Relaxed structures: Pb(111) on BeO(10−10) (wurtzite structure)

The metal film is strained to fit the substrate, and the learned potential PET-MAD placed it. DFT then relaxed the substrate's upper half and the film's two nearest planes, with the rest of the film rigid.

The strained film alone (28 Pb atoms), relaxed in r2SCAN+rVV10:
28
Lattice="0 8.7249 0 -8.06 -4.3624 0 0 0 30.7594" pbc="T T F"
Pb -6.563 -1.666 16.4
Pb -0.798 0.194 16.41
Pb -4.249 0.815 16.392
Pb -7.71 1.437 16.387
Pb -1.955 3.308 16.409
Pb -5.411 3.93 16.444
Pb -3.109 6.431 16.39
Pb -2.789 -0.392 19.195
Pb -6.253 0.236 19.2
Pb -0.488 2.103 19.213
Pb -3.939 2.724 19.209
Pb -7.394 3.348 19.201
Pb -1.649 5.215 19.2
Pb -5.102 5.843 19.206
Pb -6.935 -3.357 22.23
Pb -4.632 -0.864 22.23
Pb -2.329 1.629 22.23
Pb -5.783 2.252 22.23
Pb -0.026 4.122 22.23
Pb -3.48 4.745 22.23
Pb -1.178 7.238 22.23
Pb -6.551 -1.487 25.09
Pb -0.794 0.382 25.09
Pb -4.248 1.006 25.09
Pb -7.702 1.629 25.09
Pb -1.945 3.498 25.09
Pb -5.4 4.122 25.09
Pb -3.097 6.614 25.09

The substrate's slab alone (48 Be and 48 O atoms), relaxed in r2SCAN+rVV10:
96
Lattice="0 8.7249 0 -8.06 -4.3624 0 0 0 30.7594" pbc="T T F"
O -5.374 -2.309 5.5
O -5.374 2.053 5.5
O -2.688 2.053 5.5
O -0.001 2.053 5.5
O -2.688 6.415 5.5
O -0.001 6.415 5.5
Be -5.374 -0.842 5.75
Be -2.687 -0.842 5.75
Be -5.374 3.52 5.75
Be -2.687 3.52 5.75
Be -0.001 3.52 5.75
Be -0.001 7.883 5.75
Be -6.717 -2.868 6.079
Be -6.717 1.495 6.079
Be -4.031 1.495 6.079
Be -1.344 1.495 6.079
Be -4.031 5.857 6.079
Be -1.344 5.857 6.079
O -6.718 -0.151 6.15
O -4.031 -0.152 6.15
O -1.344 -0.151 6.15
O -6.718 4.211 6.15
O -4.031 4.211 6.15
O -1.344 4.211 6.15
O -6.717 -2.709 7.819
Be -6.717 0.046 7.84
Be -4.03 0.046 7.84
Be -1.344 0.046 7.84
O -6.717 1.653 7.819
O -4.03 1.653 7.819
O -1.343 1.653 7.819
Be -6.717 4.408 7.84
Be -4.03 4.408 7.84
Be -1.344 4.408 7.84
O -4.03 6.016 7.819
O -1.343 6.016 7.819
Be -5.373 -2.176 8.544
O -5.373 -0.529 8.544
O -2.687 -0.528 8.544
Be -5.373 2.186 8.544
Be -2.687 2.186 8.544
Be 0 2.186 8.544
O -5.373 3.834 8.544
O -2.687 3.834 8.544
O 0 3.834 8.544
Be -2.687 6.549 8.544
Be 0 6.549 8.544
O 0 8.196 8.544
O -5.376 -2.712 10.136
Be -5.376 0.004 10.136
Be -2.689 0.004 10.136
Be -0.003 0.004 10.136
O -5.376 1.651 10.136
O -2.689 1.651 10.136
O -0.003 1.651 10.136
Be -5.376 4.367 10.136
Be -2.689 4.367 10.136
Be -0.003 4.367 10.136
O -2.689 6.013 10.136
O -0.003 6.013 10.136
Be -6.72 -2.138 10.828
Be -4.033 -2.138 10.828
O -6.719 -0.531 10.846
O -4.033 -0.531 10.846
O -1.346 -0.531 10.846
Be -6.72 2.225 10.828
Be -4.033 2.225 10.828
Be -1.346 2.225 10.828
O -6.719 3.831 10.846
O -4.033 3.831 10.846
O -1.346 3.831 10.846
Be -1.346 6.587 10.828
O -6.72 -2.336 12.523
O -6.72 2.027 12.523
O -4.034 2.027 12.523
O -1.347 2.026 12.523
O -4.034 6.389 12.523
O -1.347 6.389 12.523
Be -6.72 -0.692 12.6
Be -4.034 -0.692 12.6
Be -1.347 -0.692 12.6
Be -6.72 3.671 12.6
Be -4.034 3.671 12.6
Be -1.347 3.671 12.6
Be -5.377 1.335 12.916
Be -2.691 1.335 12.916
Be -0.004 1.335 12.916
Be -5.377 5.698 12.916
Be -2.691 5.698 12.916
Be -0.004 5.698 12.916
O -5.377 -0.131 13.166
O -2.69 -0.131 13.166
O -5.377 4.232 13.166
O -2.69 4.232 13.166
O -0.004 4.232 13.166
O -0.004 8.594 13.167

The strained film alone (28 Pb atoms), relaxed in r2SCAN+rVV10:
28
Lattice="0 8.7249 0 -8.06 -4.3624 0 0 0 30.7594" pbc="T T F"
Pb -6.659 -1.732 15.268
Pb -0.902 0.137 15.268
Pb -4.356 0.76 15.268
Pb -7.81 1.384 15.268
Pb -2.053 3.253 15.268
Pb -5.507 3.877 15.268
Pb -3.205 6.369 15.268
Pb -2.907 -0.451 18.081
Pb -6.361 0.172 18.081
Pb -0.604 2.042 18.081
Pb -4.059 2.665 18.081
Pb -7.513 3.288 18.081
Pb -1.756 5.158 18.081
Pb -5.21 5.781 18.081
Pb -7.031 -3.498 21.142
Pb -4.728 -1.006 21.142
Pb -2.425 1.487 21.142
Pb -5.88 2.11 21.142
Pb -0.123 3.98 21.142
Pb -3.577 4.603 21.142
Pb -1.274 7.096 21.142
Pb -6.647 -1.629 24.002
Pb -0.89 0.241 24.002
Pb -4.345 0.864 24.002
Pb -7.799 1.487 24.002
Pb -2.042 3.357 24.002
Pb -5.496 3.98 24.002
Pb -3.193 6.473 24.002
